Relaxed structures from a DFT study of F on C's site next to P on Si's site in SiC (P63mc); 4H polytype, on the Si site with 4 C at 1.89 to 1.90 Å and the C site with 4 Si at 1.89 Å

They can include metastable forms, forms that only their symmetry keeps from distorting, and reference structures, such as a clean host or a free molecule. Many lattices were held, and may come from another functional. Learned potentials proposed many of the starting structures, and made any amorphous part.

A supercell with the defect (79 C, 1 F, 1 P and 79 Si atoms), relaxed in r2SCAN:
160
Lattice="-6.1558 10.6622 0 7.6948 -2.6655 -10.0772 -12.3116 -5.3311 0" pbc="T T T"
Si -7.694 -2.664 -10.073
Si -6.155 -0.008 -10.052
Si 3.085 0 -10.075
Si -4.613 2.661 -10.059
Si 1.544 2.667 -10.072
Si -4.625 -2.677 -10.041
Si -1.535 -2.672 -10.045
Si -3.069 -0.007 -10.038
Si 0.035 0.003 -10.041
Si -1.518 2.685 -10.049
C -6.174 -5.315 -8.224
C -3.058 -5.313 -8.228
C -7.701 -2.661 -8.18
C -4.628 -2.671 -8.157
C -1.53 -2.666 -8.16
C 1.535 -2.665 -8.187
C 4.595 -2.661 -8.225
C -9.236 -0.003 -8.202
C -6.163 -0.003 -8.163
C -3.069 0.004 -8.154
C 0.008 0 -8.163
C 3.078 0 -8.186
C -10.778 2.674 -8.203
C -7.685 2.671 -8.206
C -4.617 2.669 -8.169
C -1.539 2.667 -8.17
C 1.538 2.667 -8.184
C -6.154 5.333 -8.191
C -3.08 5.329 -8.191
C -0.005 5.311 -8.225
Si -4.615 -6.159 -7.654
Si 4.617 -0.891 -7.571
Si -9.21 1.77 -7.611
Si 3.075 1.777 -7.552
Si -7.693 4.448 -7.572
Si -4.619 4.444 -7.552
Si -1.545 4.442 -7.556
Si 1.535 4.445 -7.564
Si -3.087 7.106 -7.566
Si -0.047 7.081 -7.646
Si -6.17 -3.554 -7.543
Si -3.076 -3.551 -7.547
Si 0.002 -3.555 -7.546
Si -7.706 -0.888 -7.54
Si -4.62 -0.89 -7.537
Si -1.534 -0.889 -7.535
Si 1.544 -0.892 -7.546
Si -6.157 1.779 -7.546
Si -3.08 1.779 -7.539
Si 0.001 1.779 -7.545
C -12.364 1.743 -5.786
C -10.768 4.513 -5.802
C -7.692 -6.229 -5.674
C -9.24 -3.556 -5.659
C -10.783 -0.882 -5.669
C 1.541 -0.89 -5.655
C -9.239 1.794 -5.71
C -0.004 1.78 -5.654
C -7.695 4.449 -5.671
C -4.622 4.442 -5.66
C -1.548 4.442 -5.663
C -6.156 7.107 -5.654
C -3.088 7.104 -5.672
C -6.173 -3.562 -5.644
C -3.08 -3.56 -5.644
C -7.726 -0.874 -5.64
C -4.632 -0.891 -5.643
C -1.541 -0.889 -5.647
C -6.176 1.784 -5.643
C -3.087 1.776 -5.65
Si -10.82 2.702 -5.526
Si -9.234 5.318 -5.05
Si -1.548 7.986 -5.058
Si -6.152 -5.351 -5.034
Si -9.228 -5.336 -5.038
Si -10.776 -2.661 -5.036
Si -7.708 -2.662 -5.025
Si -4.628 -2.676 -5.027
Si -1.537 -2.666 -5.029
Si -9.274 0.032 -5.018
Si -6.176 0.003 -5.024
Si -3.086 -0.003 -5.029
Si 0.001 0.002 -5.033
Si -7.712 2.688 -5.031
Si -4.624 2.667 -5.031
Si -1.546 2.665 -5.032
Si -6.152 5.333 -5.034
Si -3.085 5.33 -5.037
Si -0.009 5.329 -5.046
Si -4.617 7.995 -5.034
F -11.108 2.928 -3.947
C -9.221 -5.339 -3.151
C -10.771 -2.656 -3.15
C -12.35 -0.026 -3.16
C -13.866 2.631 -3.169
C -3.095 5.318 -3.151
C -7.703 -2.665 -3.142
C -4.623 -2.696 -3.141
C -6.184 0.006 -3.139
C -3.091 -0.012 -3.145
C 0.006 0.003 -3.149
C -9.321 0.111 -3.128
C -7.672 2.708 -3.117
C -4.613 2.66 -3.148
C -1.546 2.652 -3.148
C -12.271 5.214 -3.129
C -9.197 5.304 -3.128
C -6.147 5.334 -3.148
C -7.69 7.999 -3.146
C -4.616 7.995 -3.147
Si -7.663 -4.483 -2.519
Si -10.758 -4.438 -2.526
Si -12.32 -1.78 -2.529
Si -6.162 -1.783 -2.516
Si -3.084 -1.792 -2.522
Si -9.255 -1.728 -2.519
Si -13.869 0.867 -2.524
Si -7.732 0.91 -2.501
Si -4.63 0.887 -2.52
Si -1.544 0.88 -2.525
Si -15.377 3.542 -2.528
Si -3.08 3.547 -2.523
Si -6.128 3.568 -2.506
Si -10.776 6.17 -2.507
Si -7.676 6.221 -2.518
Si -4.615 6.219 -2.519
Si -6.15 8.888 -2.524
Si -10.959 1.003 -2.369
Si -12.27 3.314 -2.424
P -9.166 3.568 -2.42
C -10.762 -4.439 -0.633
C -12.312 -1.775 -0.632
C -9.222 -1.766 -0.63
C -6.152 -1.777 -0.622
C -13.848 0.885 -0.617
C -7.701 0.898 -0.606
C -4.625 0.892 -0.631
C -1.541 0.888 -0.633
C -15.378 3.549 -0.628
C -12.307 3.55 -0.552
C -9.175 3.579 -0.569
C -6.14 3.558 -0.615
C -3.081 3.558 -0.631
C -13.836 6.216 -0.625
C -10.763 6.206 -0.611
C -7.684 6.219 -0.63
C -4.614 6.219 -0.624
C -9.235 8.88 -0.631
C -6.15 8.887 -0.631
C -10.772 0.862 -0.515
Si -10.761 -2.653 -0.028
Si -7.69 -2.666 -0.007
Si -6.159 0 0.001
Si -3.089 0.001 -0.026
Si 0.004 0.004 -0.024
Si -1.546 2.672 -0.025
Si -15.376 5.33 -0.017
Si -10.772 7.99 -0.003
Si -7.692 7.991 -0.024
Si -4.61 7.994 -0.013
